Relaxed structures from a DFT study of CH3C(CH)O adsorbed on Cu(111)

They can include metastable forms and reference structures, such as a clean host or a free molecule. Learned potentials proposed many of the starting structures, and made any amorphous part.

A slab (C3Cu64H4O), relaxed in rev-vdW-DF2 with the first 32 atoms held:
72
Lattice="10.2041 0 0 -5.102 8.837 0 0 0 25" pbc="T T F"
Cu 1.276 0.736 6
Cu 3.826 0.736 6
Cu 6.378 0.736 6
Cu 8.929 0.736 6
Cu 0 2.946 6
Cu 2.551 2.946 6
Cu 5.102 2.946 6
Cu 7.653 2.946 6
Cu -1.276 5.155 6
Cu 1.275 5.155 6
Cu 3.826 5.155 6
Cu 6.378 5.155 6
Cu -2.551 7.364 6
Cu 0 7.364 6
Cu 2.551 7.364 6
Cu 5.102 7.364 6
Cu 0 0 8.083
Cu 2.551 0 8.083
Cu 5.102 0 8.083
Cu 7.653 0 8.083
Cu -1.276 2.209 8.083
Cu 1.275 2.209 8.083
Cu 3.826 2.209 8.083
Cu 6.378 2.209 8.083
Cu -2.551 4.418 8.083
Cu 0 4.418 8.083
Cu 2.551 4.418 8.083
Cu 5.102 4.418 8.083
Cu -3.827 6.628 8.083
Cu -1.276 6.628 8.083
Cu 1.276 6.628 8.083
Cu 3.826 6.628 8.083
Cu -0.032 1.486 10.137
Cu 2.524 1.491 10.137
Cu -1.303 3.696 10.139
Cu 3.795 3.698 10.136
Cu -2.58 5.902 10.144
Cu -0.025 5.906 10.14
Cu 2.521 5.907 10.133
Cu 5.066 5.903 10.137
Cu -3.86 8.111 10.141
Cu -1.302 8.117 10.146
Cu 5.092 1.478 10.172
Cu 7.62 1.487 10.191
Cu 1.228 3.689 10.164
Cu 6.37 3.682 10.17
Cu 1.247 8.136 10.176
Cu 3.793 8.137 10.171
Cu 1.266 0.738 12.184
Cu 3.764 0.75 12.193
Cu -0.031 2.97 12.227
Cu 2.508 2.964 12.199
Cu 5.04 2.987 12.185
Cu -1.309 5.207 12.191
Cu 1.236 5.17 12.2
Cu 3.784 5.17 12.208
Cu 6.331 5.186 12.199
Cu 2.517 7.347 12.188
Cu -2.593 7.379 12.212
Cu -0.052 7.362 12.197
Cu 5.069 7.369 12.197
Cu 6.304 0.731 12.292
Cu 8.944 0.732 12.266
Cu 7.638 3.03 12.271
C 8.665 2.074 13.748
O 6.584 0.978 14.221
H -0.708 2.526 14.316
C 7.646 1.591 14.615
C 7.753 1.77 16.11
H 8.671 2.288 16.41
H 6.881 2.339 16.466
H 7.713 0.784 16.595

A slab (C3Cu64H4O), relaxed in rev-vdW-DF2 with the first 32 atoms held:
72
Lattice="10.2041 0 0 -5.102 8.837 0 0 0 25" pbc="T T F"
Cu 1.276 0.736 6
Cu 3.826 0.736 6
Cu 6.378 0.736 6
Cu 8.929 0.736 6
Cu 0 2.946 6
Cu 2.551 2.946 6
Cu 5.102 2.946 6
Cu 7.653 2.946 6
Cu -1.276 5.155 6
Cu 1.275 5.155 6
Cu 3.826 5.155 6
Cu 6.378 5.155 6
Cu -2.551 7.364 6
Cu 0 7.364 6
Cu 2.551 7.364 6
Cu 5.102 7.364 6
Cu 0 0 8.083
Cu 2.551 0 8.083
Cu 5.102 0 8.083
Cu 7.653 0 8.083
Cu -1.276 2.209 8.083
Cu 1.275 2.209 8.083
Cu 3.826 2.209 8.083
Cu 6.378 2.209 8.083
Cu -2.551 4.418 8.083
Cu 0 4.418 8.083
Cu 2.551 4.418 8.083
Cu 5.102 4.418 8.083
Cu -3.827 6.628 8.083
Cu -1.276 6.628 8.083
Cu 1.276 6.628 8.083
Cu 3.826 6.628 8.083
Cu 5.069 1.483 10.141
Cu 7.626 1.489 10.146
Cu 3.795 3.695 10.137
Cu 6.35 3.7 10.137
Cu -2.582 5.906 10.136
Cu 2.523 5.905 10.14
Cu -3.856 8.116 10.133
Cu -1.311 8.112 10.137
Cu 1.246 8.111 10.144
Cu 3.801 8.115 10.14
Cu -0.029 1.507 10.175
Cu 2.518 1.509 10.171
Cu -1.285 3.687 10.172
Cu 1.242 3.696 10.192
Cu -0.007 5.891 10.17
Cu 5.054 5.897 10.163
Cu 1.241 0.719 12.188
Cu 3.794 0.741 12.197
Cu 8.876 0.733 12.197
Cu 6.335 0.75 12.212
Cu 5.092 2.947 12.184
Cu 7.59 2.959 12.193
Cu -1.337 5.196 12.186
Cu 3.795 5.178 12.227
Cu 6.334 5.172 12.199
Cu -2.594 7.379 12.208
Cu -0.047 7.395 12.199
Cu 2.517 7.415 12.191
Cu 5.062 7.379 12.2
Cu -0.075 2.939 12.29
Cu 2.567 2.941 12.266
Cu 1.259 5.237 12.272
C 2.282 4.282 13.75
O 0.209 3.171 14.221
H 3.112 4.734 14.319
C 1.271 3.782 14.616
C 1.389 3.935 16.113
H 2.286 4.488 16.413
H 0.495 4.451 16.494
H 1.404 2.936 16.575

A slab (C3Cu64H4O), relaxed in rev-vdW-DF2 with the first 32 atoms held:
72
Lattice="10.2041 0 0 -5.102 8.837 0 0 0 25" pbc="T T F"
Cu 1.276 0.736 6
Cu 3.826 0.736 6
Cu 6.378 0.736 6
Cu 8.929 0.736 6
Cu 0 2.946 6
Cu 2.551 2.946 6
Cu 5.102 2.946 6
Cu 7.653 2.946 6
Cu -1.276 5.155 6
Cu 1.275 5.155 6
Cu 3.826 5.155 6
Cu 6.378 5.155 6
Cu -2.551 7.364 6
Cu 0 7.364 6
Cu 2.551 7.364 6
Cu 5.102 7.364 6
Cu 0 0 8.083
Cu 2.551 0 8.083
Cu 5.102 0 8.083
Cu 7.653 0 8.083
Cu -1.276 2.209 8.083
Cu 1.275 2.209 8.083
Cu 3.826 2.209 8.083
Cu 6.378 2.209 8.083
Cu -2.551 4.418 8.083
Cu 0 4.418 8.083
Cu 2.551 4.418 8.083
Cu 5.102 4.418 8.083
Cu -3.827 6.628 8.083
Cu -1.276 6.628 8.083
Cu 1.276 6.628 8.083
Cu 3.826 6.628 8.083
Cu -0.027 1.49 10.139
Cu 2.524 1.494 10.137
Cu 5.076 1.497 10.141
Cu 7.629 1.493 10.144
Cu 6.35 3.707 10.137
Cu -2.58 5.911 10.136
Cu 5.073 5.909 10.133
Cu -1.305 8.115 10.137
Cu 1.247 8.116 10.146
Cu 3.801 8.115 10.14
Cu -1.279 3.689 10.17
Cu 1.246 3.703 10.192
Cu 3.778 3.693 10.171
Cu -0.009 5.897 10.172
Cu 2.506 5.899 10.176
Cu -3.856 8.139 10.164
Cu 3.819 0.744 12.184
Cu 8.866 0.74 12.191
Cu 1.239 0.752 12.227
Cu 6.344 0.766 12.212
Cu 5.081 2.971 12.197
Cu 7.602 2.97 12.199
Cu -1.343 5.188 12.185
Cu 3.824 5.193 12.188
Cu 6.342 5.184 12.208
Cu -2.588 7.393 12.199
Cu -0.044 7.412 12.193
Cu 2.526 7.41 12.197
Cu 5.069 7.391 12.2
Cu -0.081 2.917 12.271
Cu 2.562 2.934 12.266
Cu 1.243 5.222 12.291
C 1.26 2.506 13.749
O 1.169 4.856 14.221
H 1.284 1.56 14.317
C 1.169 3.63 14.615
C 1.068 3.449 16.11
H 1.053 2.395 16.409
H 0.154 3.944 16.471
H 1.919 3.954 16.592
